Relaxed point defects in NaCSO3F3 (R-3)

Each is one defect in a periodic cell, named by the atoms that it adds and removes. Nearby atoms may have rearranged, and its site needn't be the most stable one. Unless it was free, the lattice is the bulk crystal's, which may come from another functional.

C in place of one F atom (C9F23Na8O24S8, charge -3, atomic moments summing to 1.2 μB), loosely relaxed in r2SCAN+rVV10:
72
Lattice="-10.3916 0 0 -5.1958 -8.9994 0 -5.1958 -2.9998 10.3917" pbc="T T T"
F -9.984 -6.915 0.812
F -11.711 -5.592 1.012
F -9.689 -4.76 1.02
F -12.225 -2.64 1.196
F -7.605 -2.586 1.178
F -3.527 -1.24 1.189
F -1.493 -0.482 1.33
F -7.513 -0.389 1.261
F -14.899 -7.284 1.406
F -6.375 -6.152 1.358
C -10.447 -5.806 1.413
F -4.458 -5.105 1.355
F -9.431 -1.42 1.396
C -8.12 -1.483 1.715
C -2.316 -1.486 1.683
C -5.119 -6.158 1.885
S -10.372 -5.98 3.236
O -11.111 -7.204 3.481
O -8.951 -6.061 3.499
S -2.444 -1.576 3.508
S -7.926 -1.542 3.534
O -11.006 -4.758 3.689
O -5.903 -4.772 3.747
O -6.486 -1.611 3.736
O -8.344 -9.35 3.83
O -5.907 -7.434 3.834
O -13.989 -6.095 3.796
S -5.128 -6.107 3.76
O -3.223 -2.772 3.769
O -13.71 -9.298 3.987
O -8.637 -2.729 3.957
O -11.472 -1.649 3.996
Na -10.405 -9.046 4.855
Na -7.769 -4.61 5.012
Na -7.807 -7.46 5.104
Na -12.896 -4.596 5.109
Na -5.18 -3.1 5.066
Na -12.84 -7.472 5.206
Na -15.589 -9.03 5.308
Na -10.391 -3.242 5.646
O -9.761 -7.44 6.098
O -11.669 -5.963 6.314
O -9.431 -5.069 6.334
O -9.302 -10.509 6.419
O -12.207 -9.378 6.456
O -6.542 -6.037 6.497
O -14.807 -4.788 6.5
O -7.059 -2.806 6.544
O -17.564 -9.304 6.556
O -14.796 -7.258 6.594
O -12.419 -2.733 6.609
O -14.333 -10.535 6.705
S -15.52 -6.015 6.81
S -12.896 -10.562 6.924
S -18.32 -10.499 6.888
S -10.27 -6.228 6.893
C -15.571 -5.955 8.644
C -18.471 -10.4 8.719
C -12.714 -10.47 8.755
F -8.783 -9.302 9.045
F -11.412 -10.55 9.081
F -16.275 -7.005 9.114
F -16.171 -4.82 9.057
F -19.108 -11.483 9.186
F -13.203 -9.297 9.188
F -14.335 -5.996 9.162
F -13.371 -11.471 9.345
F -17.258 -10.314 9.266
C -10.87 -4.307 9.488
C -10.487 -5.549 9.685
F -11.266 -6.697 9.787
F -9.185 -6.051 9.762

C in place of one F atom (C9F23Na8O24S8, charge -2, atomic moments summing to 0.5 μB), loosely relaxed in r2SCAN+rVV10:
72
Lattice="-10.3916 0 0 -5.1958 -8.9994 0 -5.1958 -2.9998 10.3917" pbc="T T T"
F -9.975 -7.02 0.885
F -11.689 -5.667 1.022
F -9.656 -4.862 1.02
F -6.333 -6.034 1.13
F -14.957 -7.317 1.246
F -4.332 -5.144 1.202
F -12.237 -2.6 1.193
F -7.528 -2.54 1.175
F -3.554 -1.221 1.21
F -12.636 -9.337 1.277
F -1.524 -0.439 1.345
C -10.427 -5.886 1.44
F -9.36 -1.37 1.359
C -5.098 -6.144 1.638
C -2.338 -1.458 1.69
C -8.055 -1.438 1.702
S -10.386 -5.997 3.266
O -11.139 -7.207 3.544
S -5.168 -6.086 3.471
S -2.457 -1.558 3.515
S -7.903 -1.523 3.523
O -8.967 -6.086 3.562
O -11.025 -4.766 3.69
O -5.869 -4.848 3.772
O -3.24 -2.755 3.78
O -6.469 -1.594 3.761
O -8.346 -9.329 3.853
O -5.891 -7.285 3.853
O -14.166 -6.083 3.871
O -8.609 -2.724 3.917
O -13.711 -9.284 3.974
O -11.478 -1.623 3.984
Na -10.409 -9.055 4.903
Na -7.82 -4.596 5.064
Na -5.187 -3.051 5.123
Na -7.862 -7.472 5.219
Na -12.893 -4.54 5.156
Na -15.581 -9.053 5.337
Na -12.845 -7.516 5.27
Na -10.383 -3.209 5.581
O -9.812 -7.446 6.159
O -11.742 -5.964 6.324
O -9.499 -5.052 6.334
O -9.27 -10.504 6.438
O -12.213 -9.4 6.491
O -6.532 -6.022 6.476
O -14.827 -4.797 6.49
O -7.073 -2.828 6.517
O -17.539 -9.296 6.572
O -14.826 -7.237 6.593
O -12.382 -2.725 6.588
O -14.345 -10.548 6.671
S -12.914 -10.59 6.92
S -18.285 -10.501 6.898
S -10.337 -6.207 6.902
S -15.534 -6.001 6.879
C -18.429 -10.443 8.728
C -15.595 -5.929 8.714
C -12.763 -10.554 8.752
F -11.466 -10.65 9.105
F -8.747 -9.351 9.076
F -16.151 -4.77 9.104
F -19.068 -11.533 9.175
F -13.252 -9.388 9.21
F -16.339 -6.95 9.169
F -14.361 -6.017 9.221
F -13.44 -11.564 9.293
F -17.218 -10.36 9.272
C -10.869 -4.28 9.529
F -9.093 -5.959 9.654
C -10.415 -5.507 9.677
F -11.129 -6.695 9.842

C in place of one O atom (C9F24Na8O23S8, charge +2), loosely relaxed in r2SCAN+rVV10:
72
Lattice="-10.3916 0 0 -5.1958 -8.9994 0 -5.1958 -2.9998 10.3917" pbc="T T T"
F -14.869 -7.136 1.112
F -10.294 -6.344 1.122
F -4.359 -4.949 1.094
F -7.418 -2.908 1.138
F -2.226 -2.561 1.06
F -9.142 -1.556 1.106
F -3.843 -1.088 1.115
F -7.11 -0.746 1.129
F -1.758 -0.423 1.127
F -6.308 -5.935 1.168
C -2.602 -1.369 1.545
C -5.031 -6.01 1.569
C -7.904 -1.732 1.571
F -10.038 -4.309 1.873
C -10.685 -5.453 2.023
F -11.996 -5.268 1.979
S -4.986 -6.014 3.409
S -7.915 -1.71 3.411
S -2.608 -1.412 3.385
O -13.697 -9.426 3.747
O -10.956 -7.492 3.735
S -10.221 -6.249 3.683
O -3.451 -2.539 3.749
O -8.383 -9.132 3.761
O -5.738 -7.201 3.775
O -8.779 -6.226 3.773
O -13.966 -6.078 3.773
O -5.612 -4.765 3.809
O -8.728 -2.849 3.82
O -6.52 -1.847 3.793
O -11.607 -1.562 3.772
Na -10.363 -9.368 4.869
Na -7.559 -4.48 4.913
Na -13.239 -4.284 5.03
Na -15.557 -9.012 5.062
Na -13.077 -7.717 5.089
C -10.899 -5.17 5.062
Na -7.517 -7.606 5.186
Na -5.235 -3.037 5.416
Na -10.455 -2.712 5.372
O -11.502 -6.213 6.042
O -9.689 -5.037 6.029
O -9.177 -10.45 6.526
O -17.371 -9.395 6.53
O -12.118 -9.343 6.464
O -14.918 -7.264 6.494
O -6.596 -5.963 6.496
O -14.343 -10.326 6.575
O -14.827 -4.838 6.602
O -12.362 -2.818 6.626
O -7.197 -2.774 6.564
O -9.419 -7.42 6.845
S -18.178 -10.533 6.937
S -12.936 -10.468 6.909
S -10.195 -6.243 6.903
S -15.586 -6.041 6.903
C -15.633 -6.103 8.744
C -18.232 -10.468 8.776
C -12.883 -10.414 8.75
C -10.626 -5.754 8.777
F -11.136 -4.553 8.771
F -11.477 -6.688 9.125
F -18.978 -11.481 9.228
F -13.684 -11.376 9.235
F -11.63 -10.618 9.166
F -18.77 -9.301 9.16
F -13.313 -9.221 9.18
F -16.384 -7.136 9.151
F -14.382 -6.258 9.205
F -16.148 -4.962 9.211
F -16.992 -10.572 9.269
F -9.48 -5.839 9.397

C in place of one O atom (C9F24Na8O23S8, charge -2), loosely relaxed in r2SCAN+rVV10:
72
Lattice="-10.3916 0 0 -5.1958 -8.9994 0 -5.1958 -2.9998 10.3917" pbc="T T T"
F -9.893 -7.202 0.858
F -11.639 -5.912 1.082
F -6.541 -5.887 1.143
F -9.636 -5.045 1.075
F -9.052 -1.217 1.135
F -7.024 -0.408 1.1
F -4.756 -7.145 1.203
F -4.557 -4.967 1.179
F -7.334 -2.57 1.192
F -3.781 -1.439 1.238
F -1.992 -2.689 1.284
F -1.801 -0.512 1.272
C -10.363 -6.11 1.54
C -5.3 -5.99 1.632
C -7.799 -1.375 1.601
C -2.534 -1.546 1.725
S -10.321 -6.197 3.427
S -7.812 -1.328 3.436
O -10.946 -7.602 3.495
O -8.804 -6.478 3.479
S -5.32 -5.95 3.466
S -2.575 -1.529 3.563
O -13.604 -9.053 3.789
O -14.317 -5.835 3.824
O -6.101 -4.77 3.797
O -8.643 -2.455 3.792
O -6.421 -1.491 3.809
O -8.452 -9.304 3.903
O -5.92 -7.21 3.853
O -3.329 -2.72 3.909
O -11.571 -1.538 3.952
C -10.936 -4.997 4.156
Na -8.342 -4.573 4.508
Na -12.673 -7.115 4.815
Na -10.383 -8.95 5.129
Na -15.516 -8.929 5.183
Na -7.843 -7.453 5.211
Na -5.316 -3.036 5.178
Na -12.948 -4.442 5.262
Na -10.43 -3.019 5.377
O -12.271 -9.275 6.506
O -9.755 -7.169 6.539
O -14.802 -7.144 6.514
O -6.564 -6.003 6.549
O -7.183 -2.714 6.484
O -14.426 -10.399 6.585
O -9.256 -10.418 6.596
O -17.517 -9.227 6.613
O -14.895 -4.709 6.574
O -12.359 -2.662 6.675
S -13.003 -10.467 6.877
S -15.554 -5.964 6.897
O -11.843 -5.913 6.853
O -9.651 -4.737 6.853
S -18.247 -10.427 6.978
S -10.404 -5.962 7.043
C -12.945 -10.49 8.713
C -15.551 -5.996 8.737
C -18.271 -10.39 8.814
C -10.299 -6.171 8.855
F -11.668 -10.615 9.131
F -13.653 -11.527 9.182
F -13.448 -9.346 9.191
F -16.268 -7.041 9.172
F -14.297 -6.093 9.205
F -16.102 -4.86 9.209
F -19.054 -11.386 9.271
F -17.025 -10.575 9.264
F -18.746 -9.22 9.265
F -11.033 -7.23 9.257
F -9.026 -6.356 9.262
F -10.78 -5.07 9.472

S in place of one F atom (C8F23Na8O24S9, charge +1), loosely relaxed in r2SCAN+rVV10:
72
Lattice="-10.3916 0 0 -5.1958 -8.9994 0 -5.1958 -2.9998 10.3917" pbc="T T T"
F -4.973 -6.943 1.048
F -7.151 -2.348 1.049
F -5.338 -4.784 1.147
F -1.941 -2.042 1.064
F -9.069 -1.301 1.128
F -12.39 -9.17 1.219
F -11.706 -5.957 1.23
F -9.719 -5.054 1.176
F -3.965 -1.228 1.187
F -7.432 -8.893 1.313
F -9.93 -7.232 1.267
F -6.984 -6.174 1.442
C -7.811 -1.306 1.585
C -2.701 -1.099 1.643
C -10.444 -6.064 1.67
C -5.682 -5.992 1.665
S -7.826 -1.434 3.418
S -10.445 -5.977 3.512
S -5.34 -5.966 3.47
S -2.682 -1.319 3.459
O -14.289 -5.976 3.625
O -8.503 -2.685 3.712
O -3.374 -2.572 3.696
O -13.766 -9.256 3.833
O -11.143 -4.737 3.816
O -6.426 -1.41 3.805
O -11.661 -1.332 3.782
O -11.172 -7.159 3.944
O -5.99 -7.174 3.936
O -9.042 -5.977 3.883
O -5.972 -4.731 3.893
O -8.586 -9.155 3.963
Na -13.116 -4.42 4.936
Na -10.432 -2.868 4.955
Na -13.122 -7.454 5.131
Na -15.656 -8.958 5.247
Na -10.473 -8.973 5.244
Na -7.832 -4.406 5.152
Na -5.232 -2.907 5.167
Na -7.809 -7.449 5.3
O -12.337 -2.689 6.262
O -14.895 -4.73 6.447
O -14.455 -10.481 6.498
O -12.376 -9.203 6.542
O -14.953 -7.155 6.541
O -9.77 -7.064 6.536
O -9.809 -4.622 6.452
O -7.121 -2.645 6.51
O -6.647 -5.887 6.63
O -9.222 -10.488 6.667
O -17.504 -9.286 6.702
O -11.879 -5.874 6.786
S -18.182 -10.557 6.902
S -13.053 -10.447 6.874
S -15.608 -5.91 6.904
S -10.451 -5.841 6.876
C -17.963 -10.983 8.683
C -13.076 -10.458 8.712
C -15.496 -5.835 8.737
F -16.656 -11.18 8.927
F -9.711 -8.123 8.899
F -13.436 -3.115 8.945
F -13.745 -11.543 9.143
F -14.221 -5.94 9.131
S -9.852 -5.524 9.055
F -11.818 -10.505 9.173
F -13.677 -9.355 9.174
F -16.008 -4.675 9.168
F -16.206 -6.851 9.264
C -9.31 -7.024 9.43
F -18.412 -10.009 9.485
F -8.382 -7.207 10.308

S in place of one F atom (C8F23Na8O24S9, charge -3), loosely relaxed in r2SCAN+rVV10:
72
Lattice="-10.3916 0 0 -5.1958 -8.9994 0 -5.1958 -2.9998 10.3917" pbc="T T T"
F -9.949 -7.08 1.053
F -11.722 -5.801 1.116
F -9.728 -4.903 1.095
F -12.299 -2.687 1.219
F -3.705 -1.441 1.166
F -1.726 -0.512 1.22
F -7.361 -2.656 1.263
F -9.181 -1.453 1.271
F -7.24 -0.455 1.281
F -14.967 -7.137 1.542
F -6.421 -5.974 1.541
C -10.46 -5.934 1.544
F -4.493 -4.958 1.547
C -7.915 -1.532 1.712
C -2.464 -1.547 1.651
C -5.163 -6.018 2.092
S -10.412 -5.986 3.378
S -7.868 -1.521 3.536
S -2.536 -1.539 3.494
O -11.12 -7.207 3.718
O -9.002 -6.025 3.696
O -8.441 -9.308 3.8
O -11.078 -4.76 3.774
O -3.274 -2.736 3.832
O -13.73 -9.295 3.917
O -5.921 -4.688 3.946
O -8.583 -2.718 3.94
O -11.536 -1.565 3.909
O -6.453 -1.538 3.866
O -5.95 -7.338 3.961
O -14.036 -6.025 3.963
S -5.17 -6.022 4.033
Na -10.402 -8.981 5.096
Na -7.773 -4.535 5.142
Na -12.986 -7.507 5.232
Na -7.8 -7.472 5.177
Na -12.964 -4.543 5.238
Na -5.208 -3.025 5.223
Na -15.619 -8.999 5.257
Na -10.417 -3.054 5.4
O -14.833 -7.328 6.449
O -11.73 -6.062 6.422
S -15.583 -6 6.378
O -6.712 -5.991 6.418
O -9.611 -4.916 6.355
O -14.811 -4.686 6.449
O -9.288 -10.445 6.522
O -12.258 -9.307 6.525
O -9.674 -7.337 6.46
O -17.55 -9.259 6.57
O -12.388 -2.68 6.578
O -7.115 -2.73 6.615
O -14.392 -10.478 6.659
S -18.282 -10.457 6.914
S -10.337 -6.085 6.857
S -12.972 -10.491 6.964
C -15.614 -6.018 8.315
C -10.355 -5.921 8.702
C -18.345 -10.413 8.758
C -12.881 -10.406 8.8
F -16.306 -7.084 8.838
F -14.372 -6.083 8.882
F -5.81 -4.903 8.862
F -11.029 -7.101 9.093
F -9.022 -6.199 9.062
F -19.036 -11.458 9.229
F -11.602 -10.482 9.198
F -17.094 -10.446 9.248
F -8.545 -9.279 9.154
F -13.406 -9.249 9.225
S -10.992 -4.439 9.187
F -13.566 -11.424 9.335

S in place of one O atom (C8F24Na8O23S9, charge +2), loosely relaxed in r2SCAN+rVV10:
72
Lattice="-10.3916 0 0 -5.1958 -8.9994 0 -5.1958 -2.9998 10.3917" pbc="T T T"
F -9.195 -5.15 0.738
F -11.271 -5.827 0.915
F -7.652 -2.906 1.002
F -9.362 -1.522 1
F -7.316 -0.748 1
F -2.067 -0.473 1.077
F -9.632 -7.255 1.162
F -6.353 -5.998 1.185
F -4.433 -4.95 1.215
F -2.281 -2.648 1.168
F -4.057 -1.371 1.189
F -14.875 -7.137 1.261
C -10.022 -5.993 1.34
C -8.117 -1.733 1.403
C -2.78 -1.478 1.594
C -5.102 -6.019 1.672
S -10.013 -5.634 3.178
S -10.427 -3.566 3.296
S -8.075 -1.691 3.272
S -2.69 -1.393 3.436
S -5.138 -5.979 3.509
O -13.972 -9.529 3.7
O -11.17 -6.29 3.715
O -8.697 -5.891 3.693
O -8.868 -3.049 3.733
O -6.738 -1.925 3.696
O -11.671 -1.212 3.717
O -8.702 -9.241 3.794
O -5.942 -4.814 3.844
O -5.741 -7.243 3.891
O -14.127 -5.868 3.883
O -3.226 -2.671 3.88
Na -7.687 -7.543 5.103
Na -13.131 -7.406 5.234
Na -5.138 -3.136 5.166
Na -10.346 -9.076 5.318
Na -12.881 -4.399 5.349
Na -15.671 -9.172 5.371
Na -7.785 -4.525 5.419
O -12.339 -9.271 6.309
O -9.663 -7.193 6.336
O -14.88 -4.901 6.545
O -7.015 -2.698 6.488
O -9.279 -10.625 6.598
O -17.635 -9.286 6.608
O -14.954 -7.345 6.644
O -11.818 -6.06 6.577
O -6.629 -6.07 6.575
O -9.752 -4.782 6.621
O -14.358 -10.577 6.669
O -12.292 -2.705 6.799
S -12.917 -10.487 6.851
S -15.616 -6.087 6.948
S -10.4 -6.065 6.869
S -18.291 -10.509 7.024
Na -10.367 -3.018 8.053
C -12.723 -10.361 8.677
C -10.304 -6.224 8.706
C -15.653 -5.996 8.774
C -18.37 -10.422 8.862
F -11.48 -10.603 9.068
F -13.119 -9.16 9.089
F -11.028 -7.25 9.138
F -9.038 -6.342 9.101
F -13.551 -11.302 9.225
F -14.389 -6.086 9.222
F -10.819 -5.073 9.239
F -16.184 -4.828 9.163
F -19.159 -11.391 9.327
F -17.105 -10.639 9.342
F -18.785 -9.234 9.285
F -16.371 -7.005 9.286

S in place of one O atom (C8F24Na8O23S9, charge -2), loosely relaxed in r2SCAN+rVV10:
72
Lattice="-10.3916 0 0 -5.1958 -8.9994 0 -5.1958 -2.9998 10.3917" pbc="T T T"
F -8.995 -1.347 1.148
F -4.712 -7.117 1.178
F -6.499 -5.858 1.164
F -4.52 -4.937 1.165
F -7.217 -2.618 1.195
F -2.185 -2.527 1.181
F -7.003 -0.445 1.164
F -2.014 -0.356 1.218
F -11.331 -6.513 1.272
F -9.427 -5.444 1.277
F -3.989 -1.31 1.251
F -9.473 -7.591 1.588
C -5.247 -5.964 1.625
C -7.742 -1.461 1.625
C -2.722 -1.405 1.676
C -10.127 -6.431 1.915
S -11.267 -4.398 3.372
S -5.24 -5.96 3.464
S -7.783 -1.448 3.464
S -2.673 -1.396 3.521
O -13.679 -9.218 3.79
O -5.945 -7.174 3.828
O -14.234 -5.979 3.825
O -5.913 -4.724 3.824
O -8.517 -2.636 3.829
O -8.548 -9.179 3.897
O -11.085 -7.475 3.874
S -10.302 -6.163 3.851
O -8.772 -6.167 3.889
O -3.404 -2.593 3.897
O -6.385 -1.479 3.851
O -11.654 -1.392 3.856
Na -7.853 -4.493 5.035
Na -15.589 -8.936 5.15
Na -12.957 -7.456 5.088
Na -13.098 -4.427 5.244
Na -5.253 -2.969 5.249
Na -10.404 -9.018 5.261
Na -7.774 -7.496 5.309
Na -10.421 -2.874 5.323
S -10.408 -5.967 6.309
O -11.926 -5.945 6.304
O -9.629 -4.664 6.319
O -9.672 -7.292 6.422
O -14.907 -7.172 6.543
O -7.168 -2.691 6.542
O -14.438 -10.392 6.584
O -17.474 -9.273 6.614
O -12.303 -9.259 6.592
O -6.613 -5.948 6.599
O -14.914 -4.728 6.62
O -12.345 -2.704 6.64
O -9.227 -10.455 6.66
S -13.03 -10.461 6.93
S -15.602 -5.964 6.949
S -18.205 -10.469 6.99
C -10.462 -5.902 8.231
F -11.064 -4.772 8.722
C -18.172 -10.458 8.826
C -13.049 -10.519 8.766
F -11.146 -6.949 8.791
C -15.573 -6.015 8.789
F -9.22 -5.931 8.81
F -13.774 -11.562 9.187
F -16.91 -10.628 9.233
F -11.788 -10.648 9.221
F -16.292 -7.054 9.234
F -14.312 -6.132 9.225
F -18.931 -11.462 9.305
F -13.572 -9.386 9.25
F -18.643 -9.295 9.297
F -16.098 -4.874 9.274

S in place of one O atom (C8F24Na8O23S9, charge -4), loosely relaxed in r2SCAN+rVV10:
72
Lattice="-10.3916 0 0 -5.1958 -8.9994 0 -5.1958 -2.9998 10.3917" pbc="T T T"
F -2.246 -2.481 1.147
F -7.267 -9.308 1.191
F -4.705 -7.162 1.197
F -11.231 -6.506 1.203
F -6.504 -5.926 1.169
F -4.535 -4.982 1.17
F -4.045 -1.262 1.244
F -9.365 -5.382 1.273
F -12.302 -9.375 1.531
F -7.176 -2.551 1.53
F -9.026 -1.397 1.49
F -9.356 -7.53 1.594
C -5.256 -6.017 1.637
C -2.776 -1.356 1.654
C -10.053 -6.388 1.895
C -7.776 -1.44 2.073
S -11.359 -4.456 3.322
S -5.251 -6 3.481
S -2.694 -1.383 3.5
O -5.976 -7.2 3.846
S -10.28 -6.139 3.839
O -14.246 -6.012 3.841
O -5.913 -4.762 3.826
O -11.675 -1.381 3.815
O -8.558 -9.17 3.905
O -13.792 -9.145 3.936
O -11.028 -7.451 3.855
O -8.755 -6.103 3.912
O -8.587 -2.748 3.935
O -3.406 -2.59 3.872
S -7.816 -1.456 4.016
O -6.292 -1.488 3.977
Na -12.929 -7.484 5.08
Na -7.835 -4.457 5.114
Na -15.592 -8.943 5.187
Na -13.122 -4.433 5.241
Na -5.26 -2.959 5.239
Na -10.407 -2.901 5.226
Na -10.419 -9.021 5.275
Na -7.785 -7.482 5.3
S -10.425 -5.962 6.303
O -11.939 -5.937 6.298
O -9.67 -4.667 6.333
S -13.035 -10.46 6.367
O -9.667 -7.272 6.416
O -7.09 -2.795 6.434
O -14.56 -10.412 6.457
O -12.273 -9.153 6.462
O -17.48 -9.263 6.629
O -14.904 -7.154 6.588
O -6.62 -5.956 6.647
O -14.922 -4.713 6.633
O -12.323 -2.695 6.588
O -9.209 -10.468 6.675
S -18.189 -10.477 6.985
S -15.603 -5.95 6.974
C -10.493 -5.936 8.237
C -13.037 -10.507 8.312
F -11.103 -4.819 8.743
C -18.106 -10.523 8.821
F -11.163 -6.996 8.781
C -15.554 -5.969 8.82
F -9.247 -5.961 8.823
F -8.499 -2.588 8.841
F -11.771 -10.563 8.864
F -13.622 -9.411 8.891
F -16.84 -10.69 9.207
F -14.29 -6.068 9.245
F -18.853 -11.54 9.284
F -18.579 -9.37 9.328
F -16.261 -7.011 9.29
F -16.089 -4.831 9.294

S in place of one O atom (C8F24Na8O23S9, charge +1, atomic moments summing to 0.7 μB), loosely relaxed in r2SCAN+rVV10:
72
Lattice="-10.3916 0 0 -5.1958 -8.9994 0 -5.1958 -2.9998 10.3917" pbc="T T T"
F -11.352 -6.015 0.904
F -9.285 -5.307 0.879
F -9.704 -7.445 1.127
F -7.412 -2.704 1.107
F -2.271 -2.644 1.107
F -7.145 -0.534 1.073
F -2.049 -0.471 1.064
F -14.881 -7.099 1.244
F -6.372 -5.989 1.18
F -4.469 -4.911 1.218
F -9.154 -1.385 1.155
F -4.044 -1.372 1.165
C -10.123 -6.203 1.389
C -7.89 -1.539 1.567
C -2.766 -1.484 1.566
C -5.122 -5.994 1.667
S -10.217 -5.952 3.227
S -10.918 -4.065 3.365
S -7.827 -1.529 3.408
S -2.66 -1.438 3.404
S -5.162 -5.977 3.504
O -11.162 -6.931 3.703
O -8.867 -5.997 3.734
O -6.408 -1.533 3.729
O -11.633 -1.4 3.676
O -13.701 -9.306 3.804
O -8.565 -9.225 3.78
O -5.949 -4.806 3.843
O -8.509 -2.752 3.794
O -3.309 -2.667 3.84
O -5.787 -7.237 3.865
O -14.151 -5.876 3.885
Na -10.446 -8.999 5.049
Na -5.216 -3.029 5.122
Na -15.585 -9.219 5.179
Na -13.117 -7.479 5.177
Na -7.692 -7.51 5.168
Na -7.88 -4.42 5.253
Na -13 -4.402 5.379
O -9.698 -7.254 6.385
O -9.259 -10.474 6.498
O -12.25 -9.229 6.474
O -11.811 -6.049 6.496
O -7.037 -2.669 6.507
O -17.523 -9.277 6.558
O -14.988 -7.244 6.573
O -6.673 -5.963 6.569
O -14.926 -4.803 6.573
O -14.338 -10.466 6.718
O -9.715 -4.831 6.654
O -12.352 -2.698 6.738
S -18.276 -10.452 6.947
S -12.896 -10.447 6.912
S -10.411 -6.092 6.87
S -15.658 -6.006 6.933
Na -10.384 -3.002 7.966
C -12.746 -10.441 8.739
C -10.416 -6.236 8.706
C -18.357 -10.383 8.783
C -15.655 -5.993 8.773
F -11.509 -10.698 9.148
F -11.172 -7.243 9.127
F -13.58 -11.423 9.206
F -17.086 -10.617 9.243
F -13.163 -9.274 9.23
F -18.756 -9.194 9.225
F -16.37 -7.028 9.241
F -9.168 -6.373 9.158
F -14.394 -6.094 9.221
F -10.924 -5.065 9.198
F -16.194 -4.847 9.216
F -19.15 -11.346 9.25

S in place of one O atom (C8F24Na8O23S9, charge -1, atomic moments summing to 0.6 μB), loosely relaxed in r2SCAN+rVV10:
72
Lattice="-10.3916 0 0 -5.1958 -8.9994 0 -5.1958 -2.9998 10.3917" pbc="T T T"
F -11.308 -6.52 1.08
F -9.411 -5.439 1.096
F -2.224 -2.499 1.14
F -7.24 -9.328 1.198
F -4.696 -7.1 1.173
F -6.48 -5.836 1.164
F -4.497 -4.921 1.185
F -7.218 -2.644 1.211
F -8.995 -1.369 1.15
F -7.004 -0.467 1.172
F -4.022 -1.281 1.254
F -9.448 -7.585 1.42
C -5.229 -5.954 1.628
C -7.747 -1.482 1.631
C -10.107 -6.432 1.694
C -2.744 -1.382 1.655
S -11.321 -4.357 3.173
S -10.297 -6.153 3.546
S -5.234 -5.963 3.469
S -7.787 -1.455 3.468
S -2.685 -1.385 3.501
O -11.054 -7.467 3.743
O -13.681 -9.225 3.801
O -5.942 -7.176 3.825
O -8.783 -6.17 3.76
O -14.227 -5.985 3.84
O -5.912 -4.732 3.837
O -8.515 -2.648 3.84
O -11.667 -1.37 3.844
O -8.561 -9.164 3.876
O -3.41 -2.58 3.892
O -6.39 -1.481 3.855
Na -12.912 -7.442 5.049
Na -7.891 -4.525 5.019
Na -15.585 -8.934 5.146
Na -10.4 -8.983 5.225
Na -7.799 -7.477 5.25
Na -13.066 -4.444 5.181
Na -5.255 -2.972 5.244
Na -10.431 -2.91 5.211
O -14.444 -10.429 6.542
O -14.886 -7.174 6.529
O -11.824 -5.95 6.482
O -9.709 -4.744 6.49
O -7.183 -2.718 6.514
O -9.232 -10.441 6.629
O -17.489 -9.266 6.574
O -12.303 -9.278 6.555
O -9.721 -7.188 6.583
O -6.609 -5.955 6.572
O -14.895 -4.741 6.603
O -12.345 -2.702 6.575
S -13.037 -10.481 6.897
S -15.595 -5.971 6.932
S -10.424 -5.95 6.867
S -18.208 -10.47 6.952
C -13.044 -10.52 8.732
C -10.475 -5.878 8.696
C -18.14 -10.479 8.785
C -15.586 -6.027 8.775
F -13.778 -11.561 9.149
F -11.071 -4.743 9.101
F -16.871 -10.679 9.157
F -11.788 -10.654 9.19
F -13.568 -9.383 9.202
F -16.305 -7.07 9.205
F -11.162 -6.929 9.175
F -14.324 -6.146 9.215
F -9.226 -5.913 9.19
F -18.906 -11.472 9.267
F -18.58 -9.31 9.273
F -16.115 -4.891 9.258

S in place of one O atom (C8F24Na8O23S9, charge -3, atomic moments summing to 0.7 μB), loosely relaxed in r2SCAN+rVV10:
72
Lattice="-10.3916 0 0 -5.1958 -8.9994 0 -5.1958 -2.9998 10.3917" pbc="T T T"
F -11.108 -6.508 0.995
F -9.282 -5.315 1.092
F -2.324 -2.42 1.087
F -7.287 -9.258 1.193
F -4.685 -7.193 1.208
F -6.481 -5.952 1.172
F -4.511 -5.013 1.187
F -4.09 -1.167 1.267
F -9.212 -7.46 1.433
F -12.323 -9.4 1.518
F -7.144 -2.578 1.517
F -9.021 -1.47 1.483
C -5.235 -6.05 1.649
C -2.81 -1.3 1.643
C -9.943 -6.345 1.664
C -7.774 -1.482 2.057
S -11.496 -4.402 3.055
S -10.226 -6.075 3.511
S -5.254 -6.016 3.49
S -2.706 -1.351 3.49
O -10.935 -7.385 3.75
O -8.721 -6.118 3.791
O -5.912 -4.775 3.833
O -11.687 -1.345 3.796
O -13.796 -9.174 3.919
O -8.571 -9.137 3.904
O -5.978 -7.214 3.862
O -14.25 -6.041 3.861
O -8.562 -2.809 3.914
O -3.412 -2.56 3.863
S -7.822 -1.487 3.992
O -6.296 -1.479 3.967
Na -12.866 -7.475 4.987
Na -7.852 -4.503 5.136
Na -10.451 -2.955 5.063
Na -10.423 -8.988 5.24
Na -15.59 -8.946 5.198
Na -13.097 -4.467 5.174
Na -5.245 -2.972 5.213
Na -7.816 -7.478 5.296
S -13.048 -10.482 6.318
O -14.578 -10.501 6.382
O -12.301 -9.147 6.408
O -7.09 -2.813 6.401
O -11.852 -5.964 6.484
O -9.755 -4.746 6.535
O -12.339 -2.714 6.52
O -17.491 -9.273 6.613
O -14.89 -7.163 6.589
O -9.735 -7.183 6.627
O -6.613 -5.967 6.637
O -14.903 -4.733 6.599
O -9.218 -10.455 6.656
S -10.459 -5.955 6.891
S -18.194 -10.497 6.951
S -15.591 -5.958 6.968
C -13.059 -10.496 8.256
C -10.561 -5.903 8.729
C -18.087 -10.583 8.783
F -11.8 -10.512 8.811
F -13.678 -9.407 8.814
C -15.548 -5.94 8.81
F -8.502 -2.586 8.796
F -16.82 -10.803 9.14
F -11.172 -4.78 9.138
F -18.859 -11.583 9.237
F -11.24 -6.965 9.189
F -14.279 -6.027 9.234
F -9.314 -5.935 9.24
F -18.513 -9.426 9.324
F -16.246 -6.983 9.289
F -16.087 -4.802 9.271
